Relaxed structures from a DFT study of an adlayer of atomic H on Mo/N-terminated β-Mo2N(001)

They can include metastable forms and reference structures, such as a clean host or a free molecule. Learned potentials proposed many of the starting structures, and made any amorphous part.

A slab (H6Mo72N36), relaxed in rev-vdW-DF2 with the first 72 atoms held:
114
Lattice="12.0037 0 0 -3.0009 9.0027 0 0 0 25" pbc="T T F"
Mo 1.511 1.5 6
Mo 7.512 1.5 6
Mo -1.49 4.501 6
Mo 4.511 4.501 6
Mo 1.51 7.502 6
Mo 7.512 7.502 6
N 0.01 0 6.094
N 6.012 0 6.094
N 3.011 3.001 6.094
N 9.013 3.001 6.094
N 0.01 6.002 6.094
N 6.012 6.002 6.094
Mo 4.511 1.5 6.188
Mo 10.513 1.5 6.188
Mo 1.511 4.501 6.188
Mo 7.512 4.501 6.188
Mo -1.49 7.502 6.188
Mo 4.511 7.502 6.188
Mo 3.011 0 7.997
Mo 9.013 0 7.997
Mo 0.01 3.001 7.997
Mo 6.012 3.001 7.997
Mo 3.011 6.002 7.997
Mo 9.013 6.002 7.997
N 1.511 1.5 8.091
N 7.512 1.5 8.091
N -1.49 4.501 8.091
N 4.511 4.501 8.091
N 1.51 7.502 8.091
N 7.512 7.502 8.091
Mo 0.01 0 8.185
Mo 6.012 0 8.185
Mo 3.011 3.001 8.185
Mo 9.013 3.001 8.185
Mo 0.01 6.002 8.185
Mo 6.012 6.002 8.185
Mo 4.511 1.5 9.993
Mo 10.513 1.5 9.993
Mo 1.511 4.501 9.993
Mo 7.512 4.501 9.993
Mo -1.49 7.502 9.993
Mo 4.511 7.502 9.993
N 3.011 0 10.088
N 9.013 0 10.088
N 0.01 3.001 10.088
N 6.012 3.001 10.088
N 3.011 6.002 10.088
N 9.013 6.002 10.088
Mo 1.511 1.5 10.182
Mo 7.512 1.5 10.182
Mo -1.49 4.501 10.182
Mo 4.511 4.501 10.182
Mo 1.51 7.502 10.182
Mo 7.512 7.502 10.182
Mo 0.01 0 11.99
Mo 6.012 0 11.99
Mo 3.011 3.001 11.99
Mo 9.013 3.001 11.99
Mo 0.01 6.002 11.99
Mo 6.012 6.002 11.99
N 4.511 1.5 12.084
N 10.513 1.5 12.084
N 1.511 4.501 12.084
N 7.512 4.501 12.084
N -1.49 7.502 12.084
N 4.511 7.502 12.084
Mo 3.011 0 12.178
Mo 9.013 0 12.178
Mo 0.01 3.001 12.178
Mo 6.012 3.001 12.178
Mo 3.011 6.002 12.178
Mo 9.013 6.002 12.178
Mo 7.495 1.517 14.135
N 3.009 3 14.056
N 9.01 3.003 14.058
Mo 4.527 4.486 14.139
N 0.013 5.996 14.055
N 6.008 6.008 14.053
Mo 1.495 7.516 14.143
Mo 7.53 7.486 14.14
N -2.989 9 14.058
N 3.012 8.999 14.055
Mo 1.506 1.504 14.15
Mo 4.519 1.506 14.222
Mo 10.543 1.527 14.213
Mo -1.489 4.499 14.151
Mo 7.507 4.5 14.22
Mo -1.495 7.495 14.217
Mo 1.498 4.489 14.256
Mo 4.507 7.498 14.251
Mo 0.005 2.995 16.009
Mo 6.01 3 16.043
Mo 3.005 5.999 16.018
Mo 6.045 5.968 16.049
Mo 9.01 6 16.048
Mo 0.007 8.997 16.047
Mo 6.001 8.988 16.046
Mo 5.975 0.031 16.05
Mo 3.049 2.97 16.052
Mo 9.011 3.018 16.057
Mo -0.026 6.04 16.051
Mo -2.971 8.996 16.058
N 1.514 1.523 16.307
N 7.499 1.5 16.269
H 10.477 1.467 16.312
N -1.469 4.502 16.311
N 4.513 4.504 16.279
N 1.506 7.505 16.283
N 7.518 7.486 16.276
H 4.507 1.49 16.414
H 7.53 4.486 16.382
H -1.503 7.525 16.386
H 3.013 6.008 17.751
H 5.889 8.878 17.77

A slab (H8Mo72N36), relaxed in rev-vdW-DF2 with the first 72 atoms held:
116
Lattice="12.0037 0 0 -3.0009 9.0027 0 0 0 25" pbc="T T F"
Mo 1.511 1.5 6
Mo 7.512 1.5 6
Mo -1.49 4.501 6
Mo 4.511 4.501 6
Mo 1.51 7.502 6
Mo 7.512 7.502 6
N 0.01 0 6.094
N 6.012 0 6.094
N 3.011 3.001 6.094
N 9.013 3.001 6.094
N 0.01 6.002 6.094
N 6.012 6.002 6.094
Mo 4.511 1.5 6.188
Mo 10.513 1.5 6.188
Mo 1.511 4.501 6.188
Mo 7.512 4.501 6.188
Mo -1.49 7.502 6.188
Mo 4.511 7.502 6.188
Mo 3.011 0 7.997
Mo 9.013 0 7.997
Mo 0.01 3.001 7.997
Mo 6.012 3.001 7.997
Mo 3.011 6.002 7.997
Mo 9.013 6.002 7.997
N 1.511 1.5 8.091
N 7.512 1.5 8.091
N -1.49 4.501 8.091
N 4.511 4.501 8.091
N 1.51 7.502 8.091
N 7.512 7.502 8.091
Mo 0.01 0 8.185
Mo 6.012 0 8.185
Mo 3.011 3.001 8.185
Mo 9.013 3.001 8.185
Mo 0.01 6.002 8.185
Mo 6.012 6.002 8.185
Mo 4.511 1.5 9.993
Mo 10.513 1.5 9.993
Mo 1.511 4.501 9.993
Mo 7.512 4.501 9.993
Mo -1.49 7.502 9.993
Mo 4.511 7.502 9.993
N 3.011 0 10.088
N 9.013 0 10.088
N 0.01 3.001 10.088
N 6.012 3.001 10.088
N 3.011 6.002 10.088
N 9.013 6.002 10.088
Mo 1.511 1.5 10.182
Mo 7.512 1.5 10.182
Mo -1.49 4.501 10.182
Mo 4.511 4.501 10.182
Mo 1.51 7.502 10.182
Mo 7.512 7.502 10.182
Mo 0.01 0 11.99
Mo 6.012 0 11.99
Mo 3.011 3.001 11.99
Mo 9.013 3.001 11.99
Mo 0.01 6.002 11.99
Mo 6.012 6.002 11.99
N 4.511 1.5 12.084
N 10.513 1.5 12.084
N 1.511 4.501 12.084
N 7.512 4.501 12.084
N -1.49 7.502 12.084
N 4.511 7.502 12.084
Mo 3.011 0 12.178
Mo 9.013 0 12.178
Mo 0.01 3.001 12.178
Mo 6.012 3.001 12.178
Mo 3.011 6.002 12.178
Mo 9.013 6.002 12.178
N 0.009 0.001 14.057
N 6.011 0.001 14.057
Mo 1.491 1.523 14.14
Mo 7.492 1.523 14.14
N 3.01 2.999 14.055
N 9.011 2.999 14.055
Mo -1.49 4.502 14.138
Mo 4.511 4.502 14.138
N 0.01 6.005 14.055
N 6.012 6.005 14.055
Mo 1.53 7.482 14.141
Mo 7.532 7.482 14.141
Mo 4.544 1.531 14.209
Mo 10.546 1.531 14.209
Mo 1.511 4.501 14.218
Mo 7.512 4.501 14.218
Mo -1.522 7.473 14.209
Mo 4.48 7.473 14.209
Mo 0.012 3.004 16.041
Mo 6.014 3.004 16.041
Mo 3.01 6 16.041
Mo 9.012 6 16.041
Mo 0.012 -0.001 16.051
Mo 3.012 0.001 16.097
Mo 6.014 -0.001 16.051
Mo 9.014 0.001 16.097
Mo 3.015 3.006 16.056
Mo 9.017 3.006 16.056
Mo 0.01 5.996 16.056
Mo 6.012 5.996 16.056
N 1.497 1.519 16.281
H 4.473 1.453 16.31
N 7.499 1.519 16.281
H 10.475 1.454 16.31
N -1.489 4.502 16.298
H 1.511 4.503 16.335
N 4.512 4.502 16.298
H 7.513 4.503 16.335
H -1.449 7.548 16.31
N 1.526 7.485 16.281
H 4.552 7.548 16.31
N 7.528 7.485 16.281
H 3.012 0 17.824
H 9.014 0 17.824

A slab (H8Mo72N36), relaxed in rev-vdW-DF2 with the first 72 atoms held:
116
Lattice="12.0037 0 0 -3.0009 9.0027 0 0 0 25" pbc="T T F"
Mo 1.511 1.5 6
Mo 7.512 1.5 6
Mo -1.49 4.501 6
Mo 4.511 4.501 6
Mo 1.51 7.502 6
Mo 7.512 7.502 6
N 0.01 0 6.094
N 6.012 0 6.094
N 3.011 3.001 6.094
N 9.013 3.001 6.094
N 0.01 6.002 6.094
N 6.012 6.002 6.094
Mo 4.511 1.5 6.188
Mo 10.513 1.5 6.188
Mo 1.511 4.501 6.188
Mo 7.512 4.501 6.188
Mo -1.49 7.502 6.188
Mo 4.511 7.502 6.188
Mo 3.011 0 7.997
Mo 9.013 0 7.997
Mo 0.01 3.001 7.997
Mo 6.012 3.001 7.997
Mo 3.011 6.002 7.997
Mo 9.013 6.002 7.997
N 1.511 1.5 8.091
N 7.512 1.5 8.091
N -1.49 4.501 8.091
N 4.511 4.501 8.091
N 1.51 7.502 8.091
N 7.512 7.502 8.091
Mo 0.01 0 8.185
Mo 6.012 0 8.185
Mo 3.011 3.001 8.185
Mo 9.013 3.001 8.185
Mo 0.01 6.002 8.185
Mo 6.012 6.002 8.185
Mo 4.511 1.5 9.993
Mo 10.513 1.5 9.993
Mo 1.511 4.501 9.993
Mo 7.512 4.501 9.993
Mo -1.49 7.502 9.993
Mo 4.511 7.502 9.993
N 3.011 0 10.088
N 9.013 0 10.088
N 0.01 3.001 10.088
N 6.012 3.001 10.088
N 3.011 6.002 10.088
N 9.013 6.002 10.088
Mo 1.511 1.5 10.182
Mo 7.512 1.5 10.182
Mo -1.49 4.501 10.182
Mo 4.511 4.501 10.182
Mo 1.51 7.502 10.182
Mo 7.512 7.502 10.182
Mo 0.01 0 11.99
Mo 6.012 0 11.99
Mo 3.011 3.001 11.99
Mo 9.013 3.001 11.99
Mo 0.01 6.002 11.99
Mo 6.012 6.002 11.99
N 4.511 1.5 12.084
N 10.513 1.5 12.084
N 1.511 4.501 12.084
N 7.512 4.501 12.084
N -1.49 7.502 12.084
N 4.511 7.502 12.084
Mo 3.011 0 12.178
Mo 9.013 0 12.178
Mo 0.01 3.001 12.178
Mo 6.012 3.001 12.178
Mo 3.011 6.002 12.178
Mo 9.013 6.002 12.178
N 0.01 0.003 14.056
N 6.01 0.003 14.056
Mo 1.491 1.52 14.141
Mo 7.527 1.487 14.142
N 3.009 3.003 14.056
N 9.009 3.002 14.056
Mo -1.499 4.509 14.144
Mo 4.491 4.521 14.136
N 0.01 6.003 14.055
N 6.009 6.005 14.054
Mo 1.526 7.488 14.138
Mo 7.516 7.499 14.144
Mo 4.512 1.5 14.196
Mo 10.513 1.5 14.216
Mo 1.519 4.507 14.217
Mo 7.546 4.532 14.212
Mo -1.523 7.471 14.212
Mo 4.503 7.496 14.217
Mo 3.01 6.002 16.049
Mo 9.013 6.002 16.03
Mo 3.01 0.004 16.081
Mo 9.011 -0.001 16.054
Mo 11.996 0.005 16.057
Mo 0.01 3.002 16.054
Mo 3.001 3.008 16.053
Mo 6.011 2.999 16.082
Mo 9.034 2.991 16.058
Mo 0.016 5.985 16.055
Mo 6.01 6.015 16.055
Mo 3.026 8.991 16.054
N 1.493 1.513 16.278
H 4.514 1.499 16.273
N 7.529 1.488 16.28
N -1.495 4.507 16.303
N 4.501 4.514 16.272
H 7.471 4.455 16.295
H -1.445 7.546 16.295
N 1.521 7.49 16.274
N 7.516 7.497 16.303
H 10.514 1.499 16.359
H 1.51 4.487 16.355
H 4.514 7.514 16.355
H 3.034 0.027 17.809
H 5.987 2.976 17.809

A slab (H8Mo72N36), relaxed in rev-vdW-DF2 with the first 72 atoms held:
116
Lattice="12.0037 0 0 -3.0009 9.0027 0 0 0 25" pbc="T T F"
Mo 1.511 1.5 6
Mo 7.512 1.5 6
Mo -1.49 4.501 6
Mo 4.511 4.501 6
Mo 1.51 7.502 6
Mo 7.512 7.502 6
N 0.01 0 6.094
N 6.012 0 6.094
N 3.011 3.001 6.094
N 9.013 3.001 6.094
N 0.01 6.002 6.094
N 6.012 6.002 6.094
Mo 4.511 1.5 6.188
Mo 10.513 1.5 6.188
Mo 1.511 4.501 6.188
Mo 7.512 4.501 6.188
Mo -1.49 7.502 6.188
Mo 4.511 7.502 6.188
Mo 3.011 0 7.997
Mo 9.013 0 7.997
Mo 0.01 3.001 7.997
Mo 6.012 3.001 7.997
Mo 3.011 6.002 7.997
Mo 9.013 6.002 7.997
N 1.511 1.5 8.091
N 7.512 1.5 8.091
N -1.49 4.501 8.091
N 4.511 4.501 8.091
N 1.51 7.502 8.091
N 7.512 7.502 8.091
Mo 0.01 0 8.185
Mo 6.012 0 8.185
Mo 3.011 3.001 8.185
Mo 9.013 3.001 8.185
Mo 0.01 6.002 8.185
Mo 6.012 6.002 8.185
Mo 4.511 1.5 9.993
Mo 10.513 1.5 9.993
Mo 1.511 4.501 9.993
Mo 7.512 4.501 9.993
Mo -1.49 7.502 9.993
Mo 4.511 7.502 9.993
N 3.011 0 10.088
N 9.013 0 10.088
N 0.01 3.001 10.088
N 6.012 3.001 10.088
N 3.011 6.002 10.088
N 9.013 6.002 10.088
Mo 1.511 1.5 10.182
Mo 7.512 1.5 10.182
Mo -1.49 4.501 10.182
Mo 4.511 4.501 10.182
Mo 1.51 7.502 10.182
Mo 7.512 7.502 10.182
Mo 0.01 0 11.99
Mo 6.012 0 11.99
Mo 3.011 3.001 11.99
Mo 9.013 3.001 11.99
Mo 0.01 6.002 11.99
Mo 6.012 6.002 11.99
N 4.511 1.5 12.084
N 10.513 1.5 12.084
N 1.511 4.501 12.084
N 7.512 4.501 12.084
N -1.49 7.502 12.084
N 4.511 7.502 12.084
Mo 3.011 0 12.178
Mo 9.013 0 12.178
Mo 0.01 3.001 12.178
Mo 6.012 3.001 12.178
Mo 3.011 6.002 12.178
Mo 9.013 6.002 12.178
N 0.008 0.001 14.054
Mo 1.517 1.495 14.144
Mo 7.531 1.483 14.137
N 3.013 3.002 14.056
N 9.013 3.002 14.056
Mo -1.473 4.485 14.141
Mo 4.494 4.518 14.141
N 0.008 6.001 14.056
N 6.011 6.001 14.056
Mo 1.504 7.509 14.144
Mo 7.493 7.52 14.137
N 3.012 9.002 14.054
Mo 4.477 1.468 14.212
Mo 10.505 1.494 14.217
Mo 1.51 4.501 14.214
Mo 7.512 4.501 14.195
Mo -1.456 7.534 14.212
Mo 4.52 7.509 14.217
Mo 3.011 0 16.029
Mo 9.013 0 16.05
Mo 0.007 0.015 16.054
Mo 0.009 3 16.053
Mo 2.991 3.008 16.057
Mo 6.01 3.002 16.082
Mo 9.025 2.992 16.053
Mo 0.03 5.994 16.057
Mo 3.013 6.003 16.053
Mo 6 6.011 16.053
Mo 9.014 5.999 16.081
Mo 3.015 8.987 16.055
N 1.514 1.494 16.302
H 4.555 1.546 16.297
N 7.523 1.488 16.273
N -1.473 4.488 16.278
N 4.494 4.514 16.278
H 7.512 4.501 16.269
H -1.534 7.457 16.296
N 1.507 7.508 16.302
N 7.502 7.515 16.273
H 10.515 1.512 16.353
H 1.511 4.502 16.355
H 4.51 7.491 16.354
H 6.034 3.027 17.809
H 8.991 5.974 17.809

A slab (H8Mo72N36), relaxed in rev-vdW-DF2 with the first 72 atoms held:
116
Lattice="12.0037 0 0 -3.0009 9.0027 0 0 0 25" pbc="T T F"
Mo 1.511 1.5 6
Mo 7.512 1.5 6
Mo -1.49 4.501 6
Mo 4.511 4.501 6
Mo 1.51 7.502 6
Mo 7.512 7.502 6
N 0.01 0 6.094
N 6.012 0 6.094
N 3.011 3.001 6.094
N 9.013 3.001 6.094
N 0.01 6.002 6.094
N 6.012 6.002 6.094
Mo 4.511 1.5 6.188
Mo 10.513 1.5 6.188
Mo 1.511 4.501 6.188
Mo 7.512 4.501 6.188
Mo -1.49 7.502 6.188
Mo 4.511 7.502 6.188
Mo 3.011 0 7.997
Mo 9.013 0 7.997
Mo 0.01 3.001 7.997
Mo 6.012 3.001 7.997
Mo 3.011 6.002 7.997
Mo 9.013 6.002 7.997
N 1.511 1.5 8.091
N 7.512 1.5 8.091
N -1.49 4.501 8.091
N 4.511 4.501 8.091
N 1.51 7.502 8.091
N 7.512 7.502 8.091
Mo 0.01 0 8.185
Mo 6.012 0 8.185
Mo 3.011 3.001 8.185
Mo 9.013 3.001 8.185
Mo 0.01 6.002 8.185
Mo 6.012 6.002 8.185
Mo 4.511 1.5 9.993
Mo 10.513 1.5 9.993
Mo 1.511 4.501 9.993
Mo 7.512 4.501 9.993
Mo -1.49 7.502 9.993
Mo 4.511 7.502 9.993
N 3.011 0 10.088
N 9.013 0 10.088
N 0.01 3.001 10.088
N 6.012 3.001 10.088
N 3.011 6.002 10.088
N 9.013 6.002 10.088
Mo 1.511 1.5 10.182
Mo 7.512 1.5 10.182
Mo -1.49 4.501 10.182
Mo 4.511 4.501 10.182
Mo 1.51 7.502 10.182
Mo 7.512 7.502 10.182
Mo 0.01 0 11.99
Mo 6.012 0 11.99
Mo 3.011 3.001 11.99
Mo 9.013 3.001 11.99
Mo 0.01 6.002 11.99
Mo 6.012 6.002 11.99
N 4.511 1.5 12.084
N 10.513 1.5 12.084
N 1.511 4.501 12.084
N 7.512 4.501 12.084
N -1.49 7.502 12.084
N 4.511 7.502 12.084
Mo 3.011 0 12.178
Mo 9.013 0 12.178
Mo 0.01 3.001 12.178
Mo 6.012 3.001 12.178
Mo 3.011 6.002 12.178
Mo 9.013 6.002 12.178
N 6.013 -0.001 14.051
Mo 1.505 1.516 14.144
N 3.006 3.003 14.064
N 9.015 3.003 14.058
Mo -1.476 4.486 14.138
Mo 4.52 4.484 14.131
N 0.001 6.01 14.056
N 6.015 5.999 14.054
Mo 1.485 7.526 14.136
Mo 7.489 7.527 14.142
N -2.997 9 14.055
Mo 4.527 1.495 14.232
Mo 7.503 1.517 14.151
Mo 10.527 1.507 14.222
Mo 1.482 4.47 14.197
Mo 7.488 4.474 14.212
Mo -1.444 7.546 14.216
Mo 4.541 7.522 14.21
Mo 3.007 0.001 16.013
Mo 9.015 0.001 16.042
Mo 0.013 3 16.038
Mo 0.031 5.989 16.049
Mo 6.027 6.016 16.05
Mo 3.066 8.968 16.044
Mo 0.016 0.002 16.057
Mo 3.084 2.947 16.082
Mo 5.942 2.939 16.055
Mo 9.012 2.986 16.057
Mo 3.008 6.008 16.09
Mo 9.014 5.995 16.097
N 4.524 4.517 16.236
N 1.518 1.503 16.289
N 7.507 1.495 16.308
H 10.506 1.48 16.341
N -1.473 4.482 16.277
H 1.53 4.55 16.291
H 7.582 4.559 16.288
H -1.534 7.432 16.315
N 1.495 7.546 16.28
N 7.505 7.526 16.285
H 4.48 7.429 16.354
H 4.437 2.091 17.102
H 3.027 5.993 17.817
H 9.011 5.977 17.823

A slab (H12Mo72N36), relaxed in rev-vdW-DF2 with the first 72 atoms held:
120
Lattice="12.0037 0 0 -3.0009 9.0027 0 0 0 25" pbc="T T F"
Mo 1.511 1.5 6
Mo 7.512 1.5 6
Mo -1.49 4.501 6
Mo 4.511 4.501 6
Mo 1.51 7.502 6
Mo 7.512 7.502 6
N 0.01 0 6.094
N 6.012 0 6.094
N 3.011 3.001 6.094
N 9.013 3.001 6.094
N 0.01 6.002 6.094
N 6.012 6.002 6.094
Mo 4.511 1.5 6.188
Mo 10.513 1.5 6.188
Mo 1.511 4.501 6.188
Mo 7.512 4.501 6.188
Mo -1.49 7.502 6.188
Mo 4.511 7.502 6.188
Mo 3.011 0 7.997
Mo 9.013 0 7.997
Mo 0.01 3.001 7.997
Mo 6.012 3.001 7.997
Mo 3.011 6.002 7.997
Mo 9.013 6.002 7.997
N 1.511 1.5 8.091
N 7.512 1.5 8.091
N -1.49 4.501 8.091
N 4.511 4.501 8.091
N 1.51 7.502 8.091
N 7.512 7.502 8.091
Mo 0.01 0 8.185
Mo 6.012 0 8.185
Mo 3.011 3.001 8.185
Mo 9.013 3.001 8.185
Mo 0.01 6.002 8.185
Mo 6.012 6.002 8.185
Mo 4.511 1.5 9.993
Mo 10.513 1.5 9.993
Mo 1.511 4.501 9.993
Mo 7.512 4.501 9.993
Mo -1.49 7.502 9.993
Mo 4.511 7.502 9.993
N 3.011 0 10.088
N 9.013 0 10.088
N 0.01 3.001 10.088
N 6.012 3.001 10.088
N 3.011 6.002 10.088
N 9.013 6.002 10.088
Mo 1.511 1.5 10.182
Mo 7.512 1.5 10.182
Mo -1.49 4.501 10.182
Mo 4.511 4.501 10.182
Mo 1.51 7.502 10.182
Mo 7.512 7.502 10.182
Mo 0.01 0 11.99
Mo 6.012 0 11.99
Mo 3.011 3.001 11.99
Mo 9.013 3.001 11.99
Mo 0.01 6.002 11.99
Mo 6.012 6.002 11.99
N 4.511 1.5 12.084
N 10.513 1.5 12.084
N 1.511 4.501 12.084
N 7.512 4.501 12.084
N -1.49 7.502 12.084
N 4.511 7.502 12.084
Mo 3.011 0 12.178
Mo 9.013 0 12.178
Mo 0.01 3.001 12.178
Mo 6.012 3.001 12.178
Mo 3.011 6.002 12.178
Mo 9.013 6.002 12.178
N 0.009 0.001 14.051
N 6.011 0.001 14.051
Mo 1.509 1.501 14.103
Mo 7.511 1.501 14.103
N 3.01 3.002 14.051
N 9.012 3.002 14.05
Mo -1.491 4.502 14.103
Mo 4.511 4.502 14.103
N 0.009 6.003 14.051
N 6.011 6.003 14.05
Mo 1.51 7.503 14.103
Mo 7.512 7.503 14.103
Mo 4.511 1.501 14.205
Mo 10.513 1.501 14.205
Mo 1.51 4.502 14.205
Mo 7.512 4.502 14.205
Mo -1.491 7.503 14.205
Mo 4.511 7.503 14.205
Mo 0.01 0 16.041
Mo 6.012 0.001 16.041
Mo 3.011 3.001 16.041
Mo 9.013 3.001 16.041
Mo 0.01 6.002 16.041
Mo 6.011 6.002 16.041
Mo 3.011 0 16.061
Mo 9.012 0 16.061
Mo 0.01 3.001 16.061
Mo 6.012 3.001 16.061
Mo 3.011 6.002 16.061
Mo 9.013 6.002 16.061
N 1.51 1.501 16.253
H 4.511 1.5 16.278
N 7.512 1.501 16.253
H 10.513 1.5 16.278
N -1.491 4.502 16.253
H 1.51 4.501 16.278
N 4.511 4.502 16.253
H 7.512 4.501 16.277
H -1.49 7.502 16.278
N 1.51 7.503 16.253
H 4.511 7.502 16.278
N 7.512 7.503 16.253
H 3.011 0.001 17.789
H 9.013 0 17.788
H 0.01 3.001 17.789
H 6.012 3.001 17.789
H 3.011 6.003 17.788
H 9.013 6.004 17.788

A slab (H12Mo72N36), relaxed in rev-vdW-DF2 with the first 72 atoms held:
120
Lattice="12.0037 0 0 -3.0009 9.0027 0 0 0 25" pbc="T T F"
Mo 1.511 1.5 6
Mo 7.512 1.5 6
Mo -1.49 4.501 6
Mo 4.511 4.501 6
Mo 1.51 7.502 6
Mo 7.512 7.502 6
N 0.01 0 6.094
N 6.012 0 6.094
N 3.011 3.001 6.094
N 9.013 3.001 6.094
N 0.01 6.002 6.094
N 6.012 6.002 6.094
Mo 4.511 1.5 6.188
Mo 10.513 1.5 6.188
Mo 1.511 4.501 6.188
Mo 7.512 4.501 6.188
Mo -1.49 7.502 6.188
Mo 4.511 7.502 6.188
Mo 3.011 0 7.997
Mo 9.013 0 7.997
Mo 0.01 3.001 7.997
Mo 6.012 3.001 7.997
Mo 3.011 6.002 7.997
Mo 9.013 6.002 7.997
N 1.511 1.5 8.091
N 7.512 1.5 8.091
N -1.49 4.501 8.091
N 4.511 4.501 8.091
N 1.51 7.502 8.091
N 7.512 7.502 8.091
Mo 0.01 0 8.185
Mo 6.012 0 8.185
Mo 3.011 3.001 8.185
Mo 9.013 3.001 8.185
Mo 0.01 6.002 8.185
Mo 6.012 6.002 8.185
Mo 4.511 1.5 9.993
Mo 10.513 1.5 9.993
Mo 1.511 4.501 9.993
Mo 7.512 4.501 9.993
Mo -1.49 7.502 9.993
Mo 4.511 7.502 9.993
N 3.011 0 10.088
N 9.013 0 10.088
N 0.01 3.001 10.088
N 6.012 3.001 10.088
N 3.011 6.002 10.088
N 9.013 6.002 10.088
Mo 1.511 1.5 10.182
Mo 7.512 1.5 10.182
Mo -1.49 4.501 10.182
Mo 4.511 4.501 10.182
Mo 1.51 7.502 10.182
Mo 7.512 7.502 10.182
Mo 0.01 0 11.99
Mo 6.012 0 11.99
Mo 3.011 3.001 11.99
Mo 9.013 3.001 11.99
Mo 0.01 6.002 11.99
Mo 6.012 6.002 11.99
N 4.511 1.5 12.084
N 10.513 1.5 12.084
N 1.511 4.501 12.084
N 7.512 4.501 12.084
N -1.49 7.502 12.084
N 4.511 7.502 12.084
Mo 3.011 0 12.178
Mo 9.013 0 12.178
Mo 0.01 3.001 12.178
Mo 6.012 3.001 12.178
Mo 3.011 6.002 12.178
Mo 9.013 6.002 12.178
N 0.004 6.014 14.049
N 6.017 6.002 14.044
N 0.002 0.007 14.055
N 6.014 0.01 14.051
Mo 1.509 1.523 14.124
N 3.002 3.002 14.053
N 9.009 3.002 14.059
Mo -1.494 4.505 14.105
Mo 4.526 4.484 14.085
Mo 1.508 7.504 14.092
Mo 7.499 7.519 14.113
Mo 4.54 1.518 14.21
Mo 7.469 1.545 14.151
Mo 10.528 1.506 14.208
Mo 1.511 4.483 14.197
Mo 7.49 4.473 14.217
Mo -1.494 7.495 14.199
Mo 4.512 7.491 14.197
Mo 0.017 5.972 16.038
Mo 3.002 6.009 16.037
Mo 6.047 6.013 16.034
Mo -2.96 8.99 16.046
Mo 3.046 8.963 16.044
Mo 0.008 2.992 16.064
Mo 3.11 2.956 16.093
Mo 5.948 2.979 16.081
Mo 9.01 2.987 16.051
Mo 9.01 5.995 16.07
Mo -0.01 8.968 16.059
Mo 6.003 9.001 16.079
H 4.537 1.209 16.178
N 4.519 4.557 16.167
N 1.499 7.491 16.235
N 1.521 1.509 16.269
N 7.491 1.515 16.307
H 10.505 1.464 16.273
N -1.497 4.492 16.253
H 1.495 4.507 16.272
H 7.548 4.518 16.299
H -1.496 7.487 16.29
H 4.526 7.533 16.294
N 7.522 7.518 16.26
H 4.409 2.62 17.438
H -0.019 2.975 17.791
H 3.024 6.02 17.763
H 9.046 6.005 17.797
H 0 8.937 17.783
H 6.036 8.964 17.804

A slab (H12Mo72N36), relaxed in rev-vdW-DF2 with the first 72 atoms held:
120
Lattice="12.0037 0 0 -3.0009 9.0027 0 0 0 25" pbc="T T F"
Mo 1.511 1.5 6
Mo 7.512 1.5 6
Mo -1.49 4.501 6
Mo 4.511 4.501 6
Mo 1.51 7.502 6
Mo 7.512 7.502 6
N 0.01 0 6.094
N 6.012 0 6.094
N 3.011 3.001 6.094
N 9.013 3.001 6.094
N 0.01 6.002 6.094
N 6.012 6.002 6.094
Mo 4.511 1.5 6.188
Mo 10.513 1.5 6.188
Mo 1.511 4.501 6.188
Mo 7.512 4.501 6.188
Mo -1.49 7.502 6.188
Mo 4.511 7.502 6.188
Mo 3.011 0 7.997
Mo 9.013 0 7.997
Mo 0.01 3.001 7.997
Mo 6.012 3.001 7.997
Mo 3.011 6.002 7.997
Mo 9.013 6.002 7.997
N 1.511 1.5 8.091
N 7.512 1.5 8.091
N -1.49 4.501 8.091
N 4.511 4.501 8.091
N 1.51 7.502 8.091
N 7.512 7.502 8.091
Mo 0.01 0 8.185
Mo 6.012 0 8.185
Mo 3.011 3.001 8.185
Mo 9.013 3.001 8.185
Mo 0.01 6.002 8.185
Mo 6.012 6.002 8.185
Mo 4.511 1.5 9.993
Mo 10.513 1.5 9.993
Mo 1.511 4.501 9.993
Mo 7.512 4.501 9.993
Mo -1.49 7.502 9.993
Mo 4.511 7.502 9.993
N 3.011 0 10.088
N 9.013 0 10.088
N 0.01 3.001 10.088
N 6.012 3.001 10.088
N 3.011 6.002 10.088
N 9.013 6.002 10.088
Mo 1.511 1.5 10.182
Mo 7.512 1.5 10.182
Mo -1.49 4.501 10.182
Mo 4.511 4.501 10.182
Mo 1.51 7.502 10.182
Mo 7.512 7.502 10.182
Mo 0.01 0 11.99
Mo 6.012 0 11.99
Mo 3.011 3.001 11.99
Mo 9.013 3.001 11.99
Mo 0.01 6.002 11.99
Mo 6.012 6.002 11.99
N 4.511 1.5 12.084
N 10.513 1.5 12.084
N 1.511 4.501 12.084
N 7.512 4.501 12.084
N -1.49 7.502 12.084
N 4.511 7.502 12.084
Mo 3.011 0 12.178
Mo 9.013 0 12.178
Mo 0.01 3.001 12.178
Mo 6.012 3.001 12.178
Mo 3.011 6.002 12.178
Mo 9.013 6.002 12.178
N 9.014 3.005 13.984
N 0.004 0.001 14.056
N 6.013 0.005 14.051
Mo 1.514 1.492 14.101
Mo 7.557 1.5 14.141
N 3.011 3.001 14.051
Mo 4.521 4.497 14.109
Mo 10.485 4.492 14.116
N 0.011 6 14.05
N 6.011 6.004 14.056
Mo 1.502 7.508 14.106
Mo 7.48 7.533 14.138
Mo 4.503 1.495 14.202
Mo 10.467 1.488 14.232
Mo 1.509 4.502 14.196
Mo 7.526 4.482 14.226
Mo -1.481 7.506 14.207
Mo 4.545 7.537 14.217
Mo 0.006 0.002 16.045
Mo 3.004 3.008 16.04
Mo 0.02 5.995 16.042
Mo 6.017 6.003 16.047
Mo 3.018 8.995 16.042
Mo 6.005 8.996 16.048
Mo 3.009 0.004 16.056
Mo 0.028 3.014 16.066
Mo 5.989 2.994 16.063
Mo 3.015 6.003 16.071
Mo 9.027 6.016 16.065
Mo 9.018 2.974 16.164
N -1.491 4.502 16.247
N 1.511 1.5 16.25
H 4.507 1.509 16.271
N 7.512 1.484 16.273
H 10.545 1.551 16.314
H 1.515 4.507 16.281
N 4.511 4.504 16.253
H 7.529 4.474 16.282
H -1.489 7.493 16.275
N 1.51 7.504 16.254
H 4.478 7.47 16.316
N 7.5 7.519 16.29
H 3.009 0.007 17.784
H 5.922 3.003 17.783
H 0.093 3.055 17.786
H 2.989 5.973 17.797
H 9.087 6.022 17.784
H 9.023 2.929 17.892
